Relaxed structures: Pm-3m FeCo(110) on Pm-3m BaZrO3(110)

2 cells of FeCo(110) on 1 of BaZrO3(110), with [1-10] along [001]; the film is strained by +4.9% and +4.9% in the plane and −5.4% along its normal. The learned potential PET-MAD placed the film on the substrate, for up to three pairs of terminations. DFT then relaxed up to 6 Å on each side of the interface, with the rest of the substrate held and the rest of the film rigid, and the same atoms of each slab alone.

The interface (7 Ba, 12 Co, 12 Fe, 21 O and 7 Zr atoms), relaxed in r2SCAN+rVV10:
59
Lattice="4.1947 0 0 0 5.9322 0 0 0 44.8" pbc="T T F"
O 2.1 4.788 6.925
Ba 0.002 0.053 7.919
O 0.003 2.798 7.866
Zr 2.099 3.191 7.991
O 2.098 1.334 9.313
O 2.096 4.259 9.639
Zr 2.097 0.036 10.922
O 0.001 5.914 10.921
Ba 0.001 2.973 10.969
O 2.097 1.483 12.421
O 2.097 4.449 12.421
Ba 0 0 13.904
O 0 2.966 13.904
Zr 2.097 2.966 13.904
O 2.097 1.483 15.387
O 2.097 4.449 15.387
O 0 0 16.87
Zr 2.097 0 16.87
Ba 0 2.966 16.87
O 2.097 1.483 18.353
O 2.097 4.449 18.353
Ba 0 0 19.836
O 0 2.966 19.836
Zr 2.097 2.966 19.836
O 2.097 1.483 21.319
O 2.097 4.449 21.319
O 0.002 0.015 22.761
Ba 4.189 2.97 22.791
Zr 2.099 5.932 22.791
O 2.1 4.388 24.223
O 2.102 1.347 24.412
O 0.002 2.967 25.493
Zr 2.07 2.986 25.735
Ba 0.016 5.882 25.673
O 2.105 4.513 27.166
Fe 2.48 0.138 28.547
Co 0.401 1.538 28.607
Fe 2.506 2.926 28.619
Co 0.469 4.443 28.616
Fe 0.413 0.013 30.48
Co 2.513 1.504 30.517
Fe 0.413 3.007 30.512
Co 2.524 4.489 30.515
Fe 2.514 0.033 32.459
Co 0.418 1.508 32.453
Fe 2.515 2.997 32.456
Co 0.422 4.482 32.457
Fe 0.417 0.03 34.394
Co 2.514 1.513 34.394
Fe 0.417 2.996 34.394
Co 2.514 4.479 34.394
Fe 2.514 0.03 36.286
Co 0.417 1.513 36.286
Fe 2.514 2.996 36.286
Co 0.417 4.479 36.286
Fe 0.417 0.03 38.178
Co 2.514 1.513 38.178
Fe 0.417 2.996 38.178
Co 2.514 4.479 38.178

The strained slab of Pm-3m FeCo(110) alone (12 Co and 12 Fe atoms), relaxed in r2SCAN+rVV10:
24
Lattice="4.1947 0 0 0 5.9322 0 0 0 23.04" pbc="T T F"
Fe 2.705 0.227 6.692
Co 0.607 1.71 6.698
Fe 2.705 3.193 6.692
Co 0.607 4.676 6.698
Fe 0.606 0.227 8.56
Co 2.703 1.71 8.59
Fe 0.606 3.193 8.56
Co 2.703 4.676 8.59
Fe 2.705 0.227 10.529
Co 0.608 1.71 10.528
Fe 2.705 3.193 10.529
Co 0.608 4.676 10.528
Fe 0.607 0.227 12.466
Co 2.704 1.71 12.466
Fe 0.607 3.193 12.466
Co 2.704 4.676 12.466
Fe 2.704 0.227 14.358
Co 0.607 1.71 14.358
Fe 2.704 3.193 14.358
Co 0.607 4.676 14.358
Fe 0.607 0.227 16.25
Co 2.704 1.71 16.25
Fe 0.607 3.193 16.25
Co 2.704 4.676 16.25
